Relaxed surfaces of Ta3HfC4 (Cmmm)

Miller indices refer to the conventional cell with roughly a = 6.4 Å, b = 9.0 Å, c = 3.2 Å. A slab's termination, or an adsorbate's site, needn't be the most stable one. Unless it was free, the lattice is the bulk crystal's, which may come from another functional.

A (010) slab (12 C, 3 Hf and 9 Ta atoms), relaxed in r2SCAN with the first 8 atoms held:
24
Lattice="3.1837 0 0 0 6.3718 0 0 0 26.2622" pbc="T T F"
Hf 0 0 11.994
C 1.592 1.63 11.994
Ta 0 3.186 11.994
C 1.592 4.742 11.994
Ta 1.592 1.593 14.242
C 0 3.186 14.216
Ta 1.592 4.779 14.242
C 0 0 14.268
C 1.592 1.536 7.467
Hf 0 3.186 7.537
C 1.592 4.836 7.467
Ta 0 0 7.652
C 0 0 9.706
C 0 3.186 9.738
Ta 1.592 1.657 9.777
Ta 1.592 4.715 9.777
Ta 0 0 16.471
C 1.592 1.566 16.503
Hf 0 3.186 16.454
C 1.592 4.806 16.503
Ta 1.592 1.584 18.594
Ta 1.592 4.788 18.594
C 0 0 18.78
C 0 3.186 18.791

A (201) slab (20 C, 5 Hf and 15 Ta atoms), relaxed in r2SCAN:
40
Lattice="6.3628 0 0 0.0134 6.3628 0 0 0 24.0597" pbc="T T F"
C 1.616 1.613 7.493
C 4.745 1.613 7.499
C 1.623 4.742 7.499
C 4.75 4.74 7.475
Hf 6.371 6.357 7.554
Ta 3.171 0.006 7.679
Ta 0.013 3.171 7.679
Ta 3.187 3.181 7.664
C 3.171 3.164 9.734
C 0.013 0.013 9.767
C 3.168 0.015 9.781
Ta 1.576 1.573 9.799
Ta 4.801 1.567 9.795
C 0.021 3.168 9.781
Ta 1.577 4.798 9.795
Hf 4.793 4.783 9.818
Ta 0 0 12.03
Ta 3.181 0 12.03
C 1.579 1.576 11.999
C 4.792 1.574 12.03
Ta 0.007 3.181 12.03
Hf 3.188 3.181 12.03
C 1.584 4.789 12.03
C 4.797 4.787 12.061
Hf 1.583 1.58 14.241
Ta 4.799 1.565 14.265
C 3.206 3.199 14.326
C 6.355 3.195 14.279
Ta 1.575 4.796 14.265
Ta 4.8 4.79 14.261
C 3.208 6.348 14.279
C 6.364 6.35 14.293
Ta 3.189 3.182 16.396
Ta 6.364 3.192 16.381
Ta 3.205 6.357 16.381
Hf 0.006 0.006 16.506
C 1.627 1.623 16.584
C 4.753 1.621 16.561
C 1.631 4.75 16.561
C 4.76 4.75 16.567
